Relaxed surfaces of HoAsO4 (I41/amd)

Miller indices refer to the conventional cell with roughly a = 7.0 Å, c = 6.3 Å. A slab's termination, or an adsorbate's site, needn't be the most stable one. Unless it was free, the lattice is the bulk crystal's, which may come from another functional.

A (100) slab with H added as an adsorbate (6 As, 1 H, 6 Ho and 24 O atoms, net moment 1 μB), relaxed in r2SCAN with the first 24 atoms held:
37
Lattice="6.2643 0 0 0 7.0267 0 0 0 24.9248" pbc="T T F"
O 0.396 1.757 6.437
O 5.868 5.27 6.437
O 4.329 0.501 7.605
As 5.486 1.757 7.61
O 4.329 3.013 7.605
O 1.935 4.014 7.605
As 0.779 5.27 7.61
O 1.935 6.526 7.605
Ho 2.278 1.757 7.768
Ho 3.986 5.27 7.768
O 0.236 1.757 8.996
O 6.028 5.27 8.996
O 2.785 1.757 9.939
O 3.48 5.27 9.939
O 4.983 0.471 11.212
Ho 0.74 1.757 11.212
As 3.895 1.757 11.212
O 4.983 3.043 11.212
O 1.281 3.984 11.212
As 2.369 5.27 11.212
Ho 5.524 5.27 11.212
O 1.281 6.556 11.212
O 2.785 1.757 12.485
O 3.48 5.27 12.485
O 6.01 5.288 13.42
O 0.279 1.749 13.583
Ho 3.96 5.274 14.649
Ho 2.353 1.761 14.659
O 4.31 0.481 14.794
O 4.293 3.034 14.753
O 1.919 4.025 14.807
As 0.763 5.276 14.796
O 1.902 6.538 14.834
As 5.477 1.766 14.956
O 5.862 5.213 15.987
O 1.029 1.777 16.445
H 0.779 2.559 16.952

A (100) slab (6 As, 6 Ho and 24 O atoms), relaxed in r2SCAN with the first 24 atoms held:
36
Lattice="6.2643 0 0 0 7.0267 0 0 0 24.9248" pbc="T T F"
O 0.396 1.757 6.437
O 5.868 5.27 6.437
O 4.329 0.501 7.605
As 5.486 1.757 7.61
O 4.329 3.013 7.605
O 1.935 4.014 7.605
As 0.779 5.27 7.61
O 1.935 6.526 7.605
Ho 2.278 1.757 7.768
Ho 3.986 5.27 7.768
O 0.236 1.757 8.996
O 6.028 5.27 8.996
O 2.785 1.757 9.939
O 3.48 5.27 9.939
O 4.983 0.471 11.212
Ho 0.74 1.757 11.212
As 3.895 1.757 11.212
O 4.983 3.043 11.212
O 1.281 3.984 11.212
As 2.369 5.27 11.212
Ho 5.524 5.27 11.212
O 1.281 6.556 11.212
O 2.785 1.757 12.485
O 3.48 5.27 12.485
O 0.234 1.748 13.428
O 6.029 5.263 13.428
Ho 2.275 1.744 14.657
Ho 3.989 5.258 14.655
O 4.328 0.489 14.822
As 5.482 1.746 14.813
O 4.325 3.001 14.822
O 1.935 4.003 14.818
As 0.78 5.258 14.815
O 1.936 6.514 14.823
O 0.393 1.746 15.986
O 5.868 5.255 15.988

A (100) slab (6 As, 6 Ho and 24 O atoms), relaxed in HSE06+D4 with the first 24 atoms held:
36
Lattice="6.2643 0 0 0 7.0267 0 0 0 24.9248" pbc="T T F"
O 0.396 1.757 6.437
O 5.868 5.27 6.437
O 4.329 0.501 7.605
As 5.486 1.757 7.61
O 4.329 3.013 7.605
O 1.935 4.014 7.605
As 0.779 5.27 7.61
O 1.935 6.526 7.605
Ho 2.278 1.757 7.768
Ho 3.986 5.27 7.768
O 0.236 1.757 8.996
O 6.028 5.27 8.996
O 2.785 1.757 9.939
O 3.48 5.27 9.939
O 4.983 0.471 11.212
Ho 0.74 1.757 11.212
As 3.895 1.757 11.212
O 4.983 3.043 11.212
O 1.281 3.984 11.212
As 2.369 5.27 11.212
Ho 5.524 5.27 11.212
O 1.281 6.556 11.212
O 2.785 1.757 12.485
O 3.48 5.27 12.485
O 0.231 1.757 13.414
O 6.033 5.27 13.414
Ho 2.272 1.757 14.639
Ho 3.992 5.27 14.639
O 4.33 0.505 14.797
As 5.48 1.757 14.789
O 4.33 3.008 14.797
O 1.934 4.019 14.797
As 0.784 5.27 14.789
O 1.934 6.521 14.797
O 0.391 1.757 15.954
O 5.873 5.27 15.954

A (100) slab with H added as an adsorbate (6 As, 1 H, 6 Ho and 24 O atoms, net moment 1 μB), relaxed in HSE06+D4 with the first 24 atoms held:
37
Lattice="6.2643 0 0 0 7.0267 0 0 0 24.9248" pbc="T T F"
O 0.396 1.757 6.437
O 5.868 5.27 6.437
O 4.329 0.501 7.605
As 5.486 1.757 7.61
O 4.329 3.013 7.605
O 1.935 4.014 7.605
As 0.779 5.27 7.61
O 1.935 6.526 7.605
Ho 2.278 1.757 7.768
Ho 3.986 5.27 7.768
O 0.236 1.757 8.996
O 6.028 5.27 8.996
O 2.785 1.757 9.939
O 3.48 5.27 9.939
O 4.983 0.471 11.212
Ho 0.74 1.757 11.212
As 3.895 1.757 11.212
O 4.983 3.043 11.212
O 1.281 3.984 11.212
As 2.369 5.27 11.212
Ho 5.524 5.27 11.212
O 1.281 6.556 11.212
O 2.785 1.757 12.485
O 3.48 5.27 12.485
O 6.012 5.274 13.409
O 0.278 1.735 13.574
Ho 2.352 1.742 14.642
Ho 3.963 5.255 14.634
O 4.298 3.011 14.746
O 4.311 0.465 14.775
O 1.919 4.015 14.779
As 0.767 5.257 14.774
O 1.896 6.518 14.817
As 5.473 1.745 14.935
O 5.867 5.192 15.96
O 0.995 1.781 16.398
H 0.759 2.568 16.898
